Relaxed point defects in Zn3BeSe4 (P-43m)

Each is one defect in a periodic cell, named by the atoms that it adds and removes. Nearby atoms may have rearranged, and its site needn't be the most stable one. Unless it was free, the lattice is the bulk crystal's, which may come from another functional.

One Se vacancy (Be6Se23Zn18, charge +2), relaxed in r2SCAN+rVV10:
47
Lattice="-5.518 -5.518 5.518 -5.518 5.518 5.518 -5.518 0 -11.0359" pbc="T T T"
Se -6.835 1.268 -6.846
Zn -7.963 -2.448 -5.799
Be -11.029 0.014 -5.51
Be -5.476 0.048 -5.488
Zn -8.304 2.717 -5.509
Se -6.769 -1.264 -4.166
Se -9.724 1.28 -4.208
Se -4.197 1.332 -4.209
Zn -2.787 -0.026 -2.784
Zn -11.023 2.722 -2.791
Zn -8.261 0.033 -2.749
Zn -11.322 -2.442 -2.438
Se -9.676 -1.259 -1.254
Se -4.204 -1.304 -1.293
Se -12.348 1.278 -1.305
Se -6.825 1.329 -1.312
Se -9.768 4.213 -1.322
Be -10.992 0.049 0.05
Be -5.532 -0.004 -0.013
Zn -8.276 2.757 0.008
Zn -8.258 -2.75 0.051
Se -12.355 -1.305 1.266
Se -6.805 -1.307 1.32
Se -9.698 1.314 1.332
Se -4.232 1.299 1.289
Se -6.827 4.215 1.303
Zn -5.511 -2.793 2.721
Zn -2.818 0.002 2.716
Zn -5.548 2.723 2.728
Zn -11.024 -2.754 2.757
Zn -8.257 -0.024 2.774
Zn -10.974 2.755 2.763
Zn -13.484 -0.291 3.068
Se -6.842 -4.209 4.194
Se -9.73 -1.306 4.207
Se -4.24 -1.334 4.212
Se -6.816 1.292 4.219
Se -12.303 1.359 4.247
Se -4.201 4.186 4.188
Be -5.867 5.167 5.166
Zn -8.325 -2.785 5.509
Be -11.017 -0.009 5.532
Zn -8.297 2.72 5.494
Se -6.828 -1.332 6.795
Se -9.725 1.296 6.818
Se -6.844 4.189 6.834
Zn -8.297 0.01 8.238

One Se vacancy (Be6Se23Zn18, charge -2), relaxed in r2SCAN+rVV10:
47
Lattice="-5.518 -5.518 5.518 -5.518 5.518 5.518 -5.518 0 -11.0359" pbc="T T T"
Zn -8.31 -0.102 -8.09
Se -6.766 1.368 -6.958
Se -9.666 -1.496 -6.59
Be -5.529 0.061 -5.636
Zn -8.215 2.77 -5.561
Be -11.02 -0.083 -5.435
Zn -8.265 -3.137 -4.912
Se -4.246 1.376 -4.252
Se -6.756 -1.237 -4.23
Se -9.698 1.335 -4.205
Se -12.239 -1.423 -4.114
Zn -10.853 -3.863 -3.846
Zn -2.842 0.032 -2.825
Zn -5.523 -2.713 -2.74
Zn -13.693 -0.062 -2.688
Zn -8.276 -0.036 -2.728
Zn -11.012 2.799 -2.728
Se -9.644 4.416 -1.501
Se -9.755 -1.348 -1.376
Se -4.201 -1.283 -1.269
Se -6.82 1.343 -1.29
Se -15.308 -1.201 -1.182
Se -12.325 1.357 -1.239
Be -10.968 -0.027 -0.061
Zn -8.324 2.871 -0.101
Zn -8.281 -2.665 -0.036
Be -5.505 0.052 0.055
Be -0.27 0.06 0.092
Se -1.445 -1.392 1.344
Se -12.366 -1.22 1.305
Se -9.703 1.372 1.286
Se -6.844 4.206 1.327
Se -6.784 -1.291 1.356
Se -4.19 1.309 1.411
Zn -13.824 0.615 2.336
Zn -11.081 -2.7 2.743
Zn -8.274 0.038 2.751
Zn -5.499 2.805 2.842
Zn -5.478 -2.748 2.85
Se -6.956 -4.191 4.158
Se -9.736 -1.275 4.227
Se -12.312 1.347 4.26
Se -6.797 1.274 4.251
Zn -8.333 2.668 5.533
Zn -8.277 -2.702 5.586
Be -11.054 0.024 5.554
Se -9.726 1.25 6.909

One Se vacancy (Be6Se23Zn18, charge -3, atomic moments summing to 0.5 μB), loosely relaxed in r2SCAN+rVV10:
47
Lattice="-5.518 -5.518 5.518 -5.518 5.518 5.518 -5.518 0 -11.0359" pbc="T T T"
Zn -8.278 -0.026 -8.132
Se -6.735 1.394 -6.953
Se -9.668 -1.395 -6.683
Be -5.562 0.037 -5.612
Zn -8.195 2.758 -5.552
Be -11.02 -0.062 -5.458
Zn -8.414 -3.21 -4.999
Se -4.265 1.381 -4.255
Se -6.808 -1.263 -4.242
Se -9.703 1.341 -4.204
Se -12.199 -1.425 -4.129
Zn -10.603 -4.039 -3.85
Zn -2.847 0.045 -2.838
Zn -5.56 -2.694 -2.745
Zn -13.651 -0.073 -2.71
Zn -8.289 -0.041 -2.733
Zn -11.016 2.797 -2.725
Se -9.769 -1.324 -1.35
Se -9.664 4.322 -1.389
Se -4.204 -1.278 -1.279
Se -6.825 1.344 -1.288
Se -15.285 -1.218 -1.222
Se -12.319 1.352 -1.249
Zn -8.297 -2.659 -0.035
Be -10.996 -0.025 -0.033
Be -5.506 0.06 0.037
Be -0.222 0.085 0.035
Zn -8.348 2.814 -0.043
Se -1.423 -1.367 1.321
Se -12.41 -1.182 1.342
Se -9.731 1.346 1.34
Se -6.844 4.2 1.332
Se -6.79 -1.278 1.353
Se -4.18 1.333 1.358
Zn -13.936 0.652 2.493
Zn -11.105 -2.683 2.729
Zn -5.467 -2.733 2.842
Zn -8.274 0.031 2.778
Zn -5.483 2.796 2.826
Se -6.945 -4.192 4.126
Se -9.736 -1.288 4.237
Se -6.809 1.297 4.247
Se -12.297 1.357 4.296
Zn -8.222 -2.693 5.572
Be -11.043 0.023 5.565
Zn -8.333 2.687 5.554
Se -9.717 1.245 6.914

One Zn vacancy (Be6Se24Zn17, charge -2), relaxed in r2SCAN+rVV10:
47
Lattice="-5.518 -5.518 5.518 -5.518 5.518 5.518 -5.518 0 -11.0359" pbc="T T T"
Zn -8.2 0.043 -8.197
Se -6.71 1.359 -6.884
Se -9.715 -1.303 -6.833
Zn -8.199 2.681 -5.579
Zn -8.35 -2.841 -5.465
Be -5.598 0.012 -5.543
Se -9.843 -4.157 -4.154
Se -12.23 -1.358 -4.167
Se -6.867 -1.321 -4.197
Se -9.715 1.318 -4.223
Se -4.221 1.301 -4.207
Zn -5.559 -2.763 -2.757
Zn -13.704 -0.058 -2.822
Zn -2.759 0.022 -2.761
Zn -11.032 2.747 -2.765
Zn -8.365 -0.059 -2.702
Se -9.837 -1.356 -1.354
Se -15.204 -1.32 -1.328
Se -4.217 -1.309 -1.313
Se -12.349 1.319 -1.303
Se -6.832 1.301 -1.312
Se -9.73 4.206 -1.301
Zn -8.361 -2.696 -0.057
Be -16.471 0.016 0.019
Be -10.998 -0.032 -0.034
Be -5.511 0.017 0.01
Zn -8.279 2.762 -0.011
Se -12.355 -1.302 1.312
Se -6.832 -1.308 1.3
Se -9.732 1.322 1.316
Se -4.168 1.304 1.3
Se -6.817 4.209 1.312
Zn -11.047 -2.748 2.749
Zn -13.873 0.043 2.675
Zn -5.501 -2.748 2.764
Zn -8.277 0.012 2.755
Zn -5.474 2.751 2.753
Se -6.811 -4.215 4.205
Se -9.721 -1.307 4.213
Se -12.384 1.304 4.212
Se -6.82 1.32 4.199
Be -11.043 0.017 5.504
Be -5.556 -0.031 5.548
Zn -8.269 2.763 5.522
Zn -8.191 -2.693 5.569
Se -9.719 1.301 6.824
Se -6.822 4.21 6.816

One interstitial Se atom (Be6Se25Zn18, charge -2), relaxed in r2SCAN+rVV10:
49
Lattice="-5.518 -5.518 5.518 -5.518 5.518 5.518 -5.518 0 -11.0359" pbc="T T T"
Zn -8.215 -0.022 -8.249
Se -6.763 1.458 -6.971
Se -9.742 -1.286 -6.801
Be -5.379 0.24 -5.702
Zn -8.226 2.751 -5.497
Zn -8.366 -2.705 -5.327
Se -10.057 -4.505 -4.53
Se -6.609 -0.943 -4.47
Se -12.28 -1.295 -4.187
Se -9.726 1.317 -4.2
Zn -2.873 -0.024 -2.894
Se -8.246 -2.862 -2.805
Zn -10.794 -2.701 -2.835
Zn -8.264 -0.106 -2.78
Zn -5.746 -2.676 -2.722
Zn -11.035 2.782 -2.739
Zn -13.685 -0.027 -2.619
Se -9.669 4.275 -1.381
Se -4.276 -1.301 -1.331
Se -6.83 1.312 -1.317
Se -12.404 1.448 -1.2
Se -9.908 -0.991 -1.08
Zn -8.169 -2.701 -0.197
Be -5.507 0.028 -0.005
Zn -8.328 2.75 -0.025
Be -11.147 0.194 0.167
Se -9.647 -4.048 1.208
Se -6.806 -1.279 1.294
Se -4.149 1.262 1.297
Se -12.392 -1.249 1.377
Se -9.791 1.439 1.436
Se -6.834 4.063 1.392
Zn -11.031 -2.741 2.748
Zn -8.339 -0.02 2.738
Zn -5.522 -2.768 2.767
Zn -13.79 0.185 2.757
Zn -5.513 2.602 2.764
Se -6.915 -4.295 4.073
Se -4.213 4.073 4.143
Se -6.884 1.26 4.225
Se -9.633 -1.418 4.264
Se -12.037 1.031 4.543
Be -5.718 5.29 5.313
Zn -8.149 -2.825 5.541
Be -5.529 0.027 5.529
Zn -8.424 2.672 5.494
Be -10.873 -0.22 5.747
Se -6.944 4.078 6.783
Se -9.656 1.218 6.977

One interstitial Se atom (Be6Se25Zn18, charge -1, atomic moments summing to 0.7 μB), loosely relaxed in r2SCAN+rVV10:
49
Lattice="-5.518 -5.518 5.518 -5.518 5.518 5.518 -5.518 0 -11.0359" pbc="T T T"
Zn -8.217 -0.005 -8.257
Se -6.765 1.426 -6.919
Se -9.736 -1.264 -6.803
Be -5.356 0.272 -5.616
Zn -8.268 -2.676 -5.517
Be -11.038 0.041 -5.486
Zn -8.235 2.754 -5.51
Se -10.18 -4.464 -4.523
Se -6.605 -0.937 -4.385
Se -12.294 -1.282 -4.191
Se -9.716 1.342 -4.192
Se -8.257 -3.108 -3.18
Zn -10.863 -2.719 -2.832
Zn -8.222 -0.003 -2.784
Zn -2.895 -0.04 -2.838
Zn -5.735 -2.729 -2.747
Zn -13.717 -0.032 -2.654
Zn -11.037 2.789 -2.747
Se -4.3 -1.327 -1.32
Se -6.819 1.34 -1.278
Se -9.702 4.275 -1.34
Se -9.747 -1.133 -1.171
Se -12.335 1.362 -1.241
Zn -8.133 -2.694 -0.053
Be -5.499 0.03 0.017
Zn -8.308 2.78 -0.001
Be -11.029 0.108 0.106
Se -9.642 -4.029 1.282
Se -12.343 -1.272 1.331
Se -4.151 1.282 1.306
Se -6.779 -1.251 1.358
Se -9.764 1.405 1.404
Se -6.845 4.122 1.397
Zn -13.809 0.04 2.723
Zn -5.532 -2.768 2.818
Zn -11.032 -2.719 2.797
Zn -8.326 -0.007 2.775
Zn -5.526 2.628 2.753
Se -6.937 -4.29 4.112
Se -4.218 4.088 4.148
Se -6.87 1.281 4.238
Se -9.682 -1.34 4.292
Se -12.139 1.129 4.523
Be -5.771 5.226 5.298
Zn -8.192 -2.785 5.541
Zn -8.427 2.673 5.496
Be -10.922 -0.106 5.76
Se -6.959 4.07 6.797
Se -9.678 1.261 6.989

One interstitial Se atom (Be6Se25Zn18, charge -3, atomic moments summing to 0.5 μB), relaxed in r2SCAN+rVV10:
49
Lattice="-5.518 -5.518 5.518 -5.518 5.518 5.518 -5.518 0 -11.0359" pbc="T T T"
Zn -8.217 -0.014 -8.246
Se -6.765 1.471 -6.987
Se -9.741 -1.287 -6.798
Be -5.386 0.254 -5.702
Be -11.036 0.02 -5.501
Zn -8.223 2.752 -5.514
Zn -8.381 -2.703 -5.297
Se -10.072 -4.529 -4.546
Se -6.612 -0.914 -4.466
Se -12.283 -1.294 -4.188
Se -9.721 1.323 -4.203
Zn -2.902 -0.028 -2.909
Se -8.255 -2.873 -2.792
Zn -10.774 -2.693 -2.84
Zn -8.273 -0.111 -2.768
Zn -5.77 -2.681 -2.719
Zn -11.043 2.787 -2.748
Zn -13.663 -0.026 -2.604
Se -9.674 4.278 -1.375
Se -4.282 -1.303 -1.33
Se -6.832 1.32 -1.318
Se -12.413 1.479 -1.19
Se -9.923 -0.954 -1.068
Zn -8.147 -2.694 -0.234
Be -5.521 0.023 -0.012
Zn -8.327 2.751 -0.01
Be -11.15 0.219 0.173
Se -9.635 -4.024 1.187
Se -6.806 -1.278 1.294
Se -4.157 1.258 1.286
Se -12.391 -1.243 1.375
Se -6.832 4.058 1.403
Se -9.785 1.455 1.455
Zn -11.019 -2.741 2.745
Zn -8.335 -0.015 2.735
Zn -5.521 -2.783 2.764
Zn -13.789 0.189 2.764
Zn -5.517 2.578 2.762
Se -6.926 -4.313 4.054
Se -4.214 4.062 4.127
Se -6.881 1.259 4.239
Se -9.612 -1.437 4.268
Se -12.007 1.003 4.554
Be -5.729 5.287 5.297
Zn -8.123 -2.85 5.545
Zn -8.444 2.66 5.491
Be -10.849 -0.227 5.758
Se -6.958 4.074 6.776
Se -9.639 1.205 6.991

One interstitial Zn atom (Be6Se24Zn19, charge +2), relaxed in r2SCAN+rVV10:
49
Lattice="-5.518 -5.518 5.518 -5.518 5.518 5.518 -5.518 0 -11.0359" pbc="T T T"
Se -6.808 1.279 -6.851
Zn -8.276 -2.631 -5.525
Be -5.518 0.003 -5.501
Zn -8.277 2.617 -5.519
Se -9.767 -4.179 -4.171
Se -6.805 -1.298 -4.193
Se -9.744 1.277 -4.186
Se -4.199 1.303 -4.227
Zn -10.946 2.89 -2.89
Zn -8.246 0.002 -2.753
Zn -2.768 -0.014 -2.758
Zn -11.121 -2.629 -2.633
Zn -5.387 2.617 -2.623
Se -12.299 1.335 -1.351
Se -9.683 -1.293 -1.284
Se -4.216 -1.301 -1.319
Se -6.837 1.291 -1.278
Se -9.743 4.187 -1.278
Zn -8.247 -2.757 0.027
Zn -13.792 -0.009 0.001
Be -10.924 0.019 0.018
Be -5.515 -0.025 -0.001
Be -0.112 0.017 -0.018
Zn -8.26 2.758 0.017
Se -12.299 -1.353 1.344
Se -6.816 -1.302 1.313
Se -1.351 -1.295 1.283
Se -9.702 1.323 1.329
Se -4.192 1.293 1.272
Se -6.825 4.229 1.305
Zn -5.635 2.623 2.62
Zn -5.529 -2.754 2.747
Zn -2.784 0.006 2.748
Zn -8.258 -0.012 2.753
Zn -11.014 2.763 2.763
Zn -13.783 -0.006 2.902
Se -6.84 -4.195 4.182
Se -9.72 -1.29 4.21
Se -4.227 -1.295 4.188
Se -12.322 1.33 4.224
Se -6.829 1.308 4.221
Se -4.251 4.169 4.173
Zn -8.285 -2.762 5.492
Be -11.033 0 5.516
Be -5.517 0.003 5.497
Zn -8.303 2.761 5.481
Se -6.807 -1.331 6.793
Se -9.743 1.329 6.807
Zn -8.284 -0.006 8.131

Zn in place of one Se atom (Be6Se23Zn19, charge +4), relaxed in r2SCAN+rVV10:
48
Lattice="-5.518 -5.518 5.518 -5.518 5.518 5.518 -5.518 0 -11.0359" pbc="T T T"
Zn -5.633 -0.088 -8.238
Se -6.861 1.356 -6.818
Zn -7.972 -2.455 -5.782
Be -5.468 0.072 -5.393
Zn -8.473 2.939 -5.368
Se -6.763 -1.258 -4.175
Se -9.696 1.254 -4.249
Se -4.168 1.36 -4.222
Zn -8.244 0.033 -2.756
Zn -2.766 0.016 -2.805
Zn -11.02 2.563 -2.788
Zn -11.306 -2.32 -2.453
Se -6.77 1.308 -1.362
Se -4.173 -1.265 -1.326
Se -9.645 -1.233 -1.253
Se -12.368 1.263 -1.291
Se -9.693 4.204 -1.316
Zn -8.235 -2.733 0.04
Be -5.515 -0.01 -0.031
Be -10.963 0.065 0.023
Zn -8.072 2.571 0.153
Se -12.296 -1.309 1.252
Se -6.795 -1.275 1.291
Se -9.707 1.329 1.329
Se -4.252 1.338 1.251
Se -6.828 4.254 1.277
Zn -5.529 -2.76 2.683
Zn -8.24 -0.016 2.748
Zn -2.994 0.014 2.723
Zn -5.548 2.764 2.691
Zn -10.968 -2.749 2.76
Zn -10.955 2.793 2.751
Zn -13.333 -0.289 3.083
Se -6.852 -4.154 4.166
Se -4.258 -1.36 4.225
Se -9.718 -1.271 4.189
Se -6.78 1.312 4.18
Se -12.263 1.4 4.249
Be -5.89 5.211 5.057
Zn -8.463 2.555 5.297
Zn -8.338 -2.76 5.481
Be -11 0.003 5.509
Be -5.524 0.015 5.496
Se -6.83 -1.319 6.757
Se -9.739 1.294 6.831
Se -6.868 4.174 6.761
Zn -8.264 0.022 8.193
Se -9.732 -1.279 9.652

Zn in place of one Se atom (Be6Se23Zn19, charge -2), relaxed in r2SCAN+rVV10:
48
Lattice="-5.518 -5.518 5.518 -5.518 5.518 5.518 -5.518 0 -11.0359" pbc="T T T"
Zn -8.299 -0.081 -8.209
Se -9.627 -1.462 -6.687
Se -6.957 1.304 -6.726
Be -5.543 0.002 -5.572
Be -10.996 -0.113 -5.48
Zn -8.3 2.848 -5.441
Zn -8.039 -3.201 -5.178
Zn -10.141 -4.213 -4.587
Se -4.278 1.379 -4.274
Se -6.753 -1.29 -4.21
Se -9.721 1.299 -4.202
Se -12.205 -1.467 -4.131
Zn -8.466 -4.485 -2.944
Zn -2.878 -0.007 -2.897
Zn -13.7 -0.1 -2.761
Zn -8.264 -0.032 -2.773
Zn -10.962 2.844 -2.779
Zn -5.494 -2.727 -2.726
Zn -10.679 -3.184 -2.49
Se -12.214 1.289 -1.41
Se -9.675 4.385 -1.433
Se -4.174 -1.305 -1.288
Se -6.831 1.333 -1.322
Se -9.691 -1.268 -1.231
Be -0.233 -0.067 -0.244
Zn -8.368 2.831 -0.114
Zn -8.218 -2.701 0.047
Be -11.04 -0.002 0.014
Be -5.503 0.025 -0.016
Se -9.717 1.348 1.31
Se -4.177 1.267 1.302
Se -6.857 4.16 1.29
Se -6.756 -1.273 1.36
Se -12.456 -1.133 1.368
Zn -11.13 -2.668 2.693
Zn -5.516 2.687 2.732
Zn -5.443 -2.767 2.818
Zn -8.282 0.019 2.764
Se -6.975 -4.218 4.028
Se -4.261 4.171 4.149
Se -9.718 -1.329 4.219
Se -6.799 1.25 4.244
Se -12.27 1.359 4.298
Zn -8.211 -2.769 5.542
Be -11.03 -0.042 5.544
Zn -8.291 2.68 5.552
Se -6.883 4.18 6.79
Se -9.711 1.232 6.867

Zn in place of one Se atom (Be6Se23Zn19, charge -4), relaxed in r2SCAN+rVV10:
48
Lattice="-5.518 -5.518 5.518 -5.518 5.518 5.518 -5.518 0 -11.0359" pbc="T T T"
Zn -8.21 0.029 -8.249
Se -6.747 1.384 -6.898
Se -9.682 -1.228 -6.82
Be -5.526 0.014 -5.621
Zn -8.198 2.715 -5.522
Zn -8.491 -2.83 -4.941
Zn -9.993 -4.512 -4.545
Se -4.204 1.333 -4.296
Se -12.298 -1.272 -4.172
Se -6.752 -1.198 -4.185
Se -9.726 1.321 -4.222
Zn -10.368 -2.885 -2.966
Zn -2.806 0.026 -2.852
Zn -8.283 0.022 -2.754
Zn -5.556 -2.729 -2.746
Zn -13.722 -0.001 -2.693
Zn -11.044 2.69 -2.698
Se -4.195 -1.307 -1.311
Se -6.797 1.337 -1.291
Se -9.706 4.208 -1.332
Se -9.709 -1.189 -1.215
Se -12.394 1.371 -1.212
Zn -8.24 -2.696 -0.017
Be -11.122 0.012 0.035
Be -5.493 0.014 -0.02
Zn -8.368 2.739 -0.031
Se -4.152 1.282 1.232
Se -6.781 -1.272 1.345
Se -6.85 4.147 1.296
Se -12.393 -1.274 1.372
Se -9.761 1.309 1.363
Zn -13.998 0.559 2.634
Zn -11.048 -2.738 2.681
Zn -5.487 2.667 2.685
Zn -8.3 0 2.774
Zn -5.461 -2.729 2.863
Se -6.889 -4.26 4.123
Se -4.219 4.078 4.117
Se -9.713 -1.337 4.233
Se -6.864 1.325 4.195
Se -12.27 1.326 4.298
Be -5.672 5.286 5.346
Zn -8.157 -2.731 5.544
Be -5.532 -0.002 5.502
Be -11.036 -0.018 5.559
Zn -8.359 2.684 5.575
Se -6.899 4.095 6.816
Se -9.775 1.255 6.903

Zn in place of one Se atom (Be6Se23Zn19, charge +3, atomic moments summing to 0.5 μB), relaxed in r2SCAN+rVV10:
48
Lattice="-5.518 -5.518 5.518 -5.518 5.518 5.518 -5.518 0 -11.0359" pbc="T T T"
Se -6.83 -1.301 -9.707
Zn -5.192 0.35 -8.616
Se -6.869 1.275 -6.814
Zn -7.997 -2.483 -5.759
Zn -8.371 2.836 -5.456
Be -5.504 0.034 -5.428
Se -6.785 -1.282 -4.151
Se -9.705 1.271 -4.23
Se -4.205 1.347 -4.223
Zn -2.793 0.004 -2.798
Zn -11.03 2.633 -2.778
Zn -8.263 0.03 -2.735
Zn -11.193 -2.528 -2.57
Se -9.686 -1.274 -1.27
Se -4.198 -1.282 -1.31
Se -12.368 1.265 -1.296
Se -6.796 1.317 -1.332
Se -9.763 4.211 -1.32
Zn -8.251 -2.736 0.042
Be -10.997 0.039 0.024
Be -5.529 -0.008 -0.007
Zn -8.167 2.686 0.063
Se -12.341 -1.294 1.273
Se -6.806 -1.295 1.317
Se -9.708 1.327 1.304
Se -4.242 1.313 1.287
Se -6.829 4.242 1.298
Zn -5.528 -2.796 2.703
Zn -5.56 2.741 2.714
Zn -11.009 -2.741 2.765
Zn -8.258 -0.004 2.755
Zn -2.922 -0.006 2.76
Zn -10.971 2.752 2.767
Zn -13.521 -0.16 2.971
Se -6.858 -4.19 4.183
Se -4.268 -1.37 4.233
Se -9.722 -1.285 4.197
Se -6.804 1.303 4.213
Se -12.298 1.368 4.252
Be -5.84 5.23 5.153
Zn -8.376 2.658 5.396
Zn -8.335 -2.774 5.498
Be -11.009 -0.008 5.518
Be -5.522 0.005 5.522
Se -6.826 -1.344 6.783
Se -9.716 1.291 6.826
Zn -8.27 -0.006 8.221
Se -9.733 -1.305 9.68

Zn in place of one Se atom (Be6Se23Zn19, charge -3, atomic moments summing to 0.5 μB), relaxed in r2SCAN+rVV10:
48
Lattice="-5.518 -5.518 5.518 -5.518 5.518 5.518 -5.518 0 -11.0359" pbc="T T T"
Zn -8.281 -0.021 -8.238
Se -9.643 -1.35 -6.752
Se -6.895 1.326 -6.767
Be -5.538 -0.007 -5.58
Be -11.016 -0.073 -5.504
Zn -8.266 2.81 -5.457
Zn -8.148 -3.122 -5.108
Zn -10.147 -4.211 -4.6
Se -4.248 1.354 -4.283
Se -6.751 -1.265 -4.191
Se -9.732 1.315 -4.204
Se -12.249 -1.375 -4.143
Zn -8.51 -4.673 -2.985
Zn -2.849 0.006 -2.876
Zn -8.28 -0.022 -2.776
Zn -5.517 -2.74 -2.722
Zn -13.713 -0.045 -2.749
Zn -10.989 2.814 -2.744
Zn -10.599 -3.112 -2.593
Se -9.678 4.317 -1.383
Se -4.181 -1.312 -1.293
Se -12.256 1.312 -1.346
Se -6.821 1.321 -1.318
Se -9.687 -1.243 -1.218
Zn -8.361 2.789 -0.087
Zn -8.214 -2.714 0.018
Be -11.059 -0.005 0.023
Be -5.497 0.018 -0.018
Se -9.728 1.333 1.329
Se -4.163 1.289 1.255
Se -6.853 4.155 1.292
Se -6.77 -1.271 1.351
Se -12.422 -1.188 1.374
Zn -11.099 -2.705 2.685
Zn -5.497 2.679 2.712
Zn -8.284 0.018 2.768
Zn -5.462 -2.739 2.85
Se -6.933 -4.25 4.074
Se -4.235 4.133 4.136
Se -9.716 -1.33 4.214
Se -6.819 1.284 4.227
Se -12.278 1.326 4.287
Be -5.689 5.377 5.335
Zn -8.174 -2.736 5.53
Be -11.032 -0.028 5.547
Zn -8.32 2.673 5.569
Se -6.895 4.145 6.801
Se -9.755 1.25 6.888

Be in place of one Se atom (Be7Se23Zn18, charge +2), relaxed in r2SCAN+rVV10:
48
Lattice="-5.518 -5.518 5.518 -5.518 5.518 5.518 -5.518 0 -11.0359" pbc="T T T"
Zn -8.135 0.069 -8.292
Se -6.652 1.366 -6.952
Se -9.723 -1.331 -6.763
Se -9.689 4.122 -6.802
Be -5.541 0.004 -5.546
Zn -8.204 2.637 -5.524
Be -10.919 -2.728 -5.384
Zn -8.563 -2.874 -4.998
Se -12.305 -1.334 -4.203
Se -6.845 -1.315 -4.2
Se -9.713 1.279 -4.182
Se -4.231 1.32 -4.228
Se -12.334 4.114 -4.158
Zn -10.52 -2.879 -3.045
Zn -2.9 -0.118 -2.88
Zn -8.231 0.001 -2.709
Zn -11.043 2.647 -2.671
Zn -5.524 2.731 -2.737
Zn -13.795 0.064 -2.596
Se -9.734 -1.311 -1.333
Se -4.19 -1.311 -1.267
Se -6.809 1.315 -1.262
Se -9.747 4.185 -1.295
Se -12.464 1.373 -1.11
Zn -8.301 -2.736 -0.003
Be -11.066 -0.001 0.004
Be -5.532 -0.018 0.017
Zn -8.282 2.73 0.041
Se -12.356 -1.34 1.297
Se -6.836 -1.323 1.32
Se -9.735 1.28 1.322
Se -6.803 4.213 1.339
Se -4.215 1.238 1.365
Zn -5.45 -2.739 2.66
Zn -11.012 2.774 2.74
Zn -8.286 -0.021 2.769
Zn -5.526 2.714 2.76
Zn -13.524 -0.26 3.043
Se -9.738 -1.324 4.222
Se -6.84 1.298 4.204
Se -12.296 1.349 4.262
Se -6.676 -4.143 4.374
Be -5.759 5.128 5.294
Be -11.012 -0.005 5.546
Be -5.537 0.058 5.517
Zn -8.286 2.707 5.518
Zn -8.401 -2.757 5.601
Se -9.673 1.245 6.86

Be in place of one Se atom (Be7Se23Zn18, charge +4), relaxed in r2SCAN+rVV10:
48
Lattice="-5.518 -5.518 5.518 -5.518 5.518 5.518 -5.518 0 -11.0359" pbc="T T T"
Zn -8.285 0.054 -8.121
Se -6.742 1.314 -6.795
Se -9.704 -1.347 -6.741
Zn -7.87 -2.432 -5.719
Be -10.958 0.047 -5.463
Be -5.398 0.076 -5.459
Zn -8.2 2.749 -5.447
Se -12.257 -1.29 -4.198
Se -9.667 1.333 -4.188
Se -6.687 -1.203 -4.116
Zn -2.715 -0.019 -2.901
Zn -13.715 0.047 -2.76
Zn -8.215 0.072 -2.723
Zn -10.877 2.678 -2.647
Zn -11.22 -2.434 -2.425
Se -15.114 -1.309 -1.296
Se -12.287 1.3 -1.251
Se -6.76 1.368 -1.305
Se -9.693 4.285 -1.318
Se -4.106 -1.253 -1.249
Se -9.611 -1.224 -1.24
Zn -8.214 -2.719 0.045
Be -5.567 0.029 0.001
Be -2.749 0.032 0.039
Zn -8.222 2.79 -0.014
Be -10.913 0.063 0.078
Se -9.651 -4.141 1.323
Se -12.268 -1.268 1.296
Se -6.775 -1.273 1.338
Se -1.307 -1.266 1.303
Se -4.138 1.297 1.303
Se -9.611 1.355 1.332
Se -6.731 4.206 1.288
Zn -5.391 -2.668 2.678
Zn -10.997 2.694 2.698
Zn -10.96 -2.724 2.774
Zn -8.214 0.02 2.784
Zn -5.524 2.839 2.837
Zn -13.402 -0.232 3.068
Se -9.671 -1.263 4.215
Se -6.723 1.291 4.215
Se -6.809 -4.236 4.255
Se -12.225 1.397 4.292
Be -5.69 5.198 5.217
Be -10.943 0.022 5.544
Zn -8.238 2.612 5.509
Zn -8.259 -2.624 5.554
Se -9.678 1.296 6.882

Be in place of one Se atom (Be7Se23Zn18, charge -4), loosely relaxed in r2SCAN+rVV10:
48
Lattice="-5.518 -5.518 5.518 -5.518 5.518 5.518 -5.518 0 -11.0359" pbc="T T T"
Zn -8.209 0.018 -8.239
Se -6.77 1.365 -6.851
Se -9.699 -1.231 -6.821
Be -5.547 -0.013 -5.579
Zn -8.203 2.741 -5.508
Zn -8.539 -2.967 -5.033
Be -9.967 -4.368 -4.438
Se -4.205 1.313 -4.266
Se -6.803 -1.266 -4.206
Se -12.315 -1.248 -4.181
Se -9.727 1.337 -4.209
Zn -10.504 -2.948 -3.009
Zn -8.284 0 -2.767
Zn -2.779 0.031 -2.804
Zn -5.583 -2.76 -2.746
Zn -13.733 0.015 -2.691
Zn -11.038 2.742 -2.701
Se -4.21 -1.322 -1.315
Se -9.718 -1.249 -1.267
Se -6.807 1.328 -1.303
Se -9.7 4.217 -1.307
Se -12.348 1.359 -1.239
Zn -8.25 -2.735 -0.043
Be -11.083 -0.011 0.002
Be -5.495 0.012 -0.018
Zn -8.344 2.75 -0.017
Se -4.151 1.288 1.245
Se -6.799 -1.288 1.325
Se -9.747 1.303 1.347
Se -6.833 4.166 1.306
Se -12.356 -1.278 1.36
Zn -14.102 0.457 2.485
Zn -11.033 -2.739 2.697
Zn -5.447 2.713 2.711
Zn -8.283 0.009 2.769
Zn -5.476 -2.727 2.858
Se -6.85 -4.253 4.165
Se -9.706 -1.324 4.228
Se -12.333 1.272 4.236
Se -6.846 1.346 4.189
Se -4.199 4.13 4.162
Zn -8.154 -2.731 5.541
Be -11.049 0.005 5.538
Be -5.53 0.013 5.502
Be -5.522 5.423 5.485
Zn -8.33 2.714 5.586
Se -6.866 4.142 6.816
Se -9.774 1.276 6.888
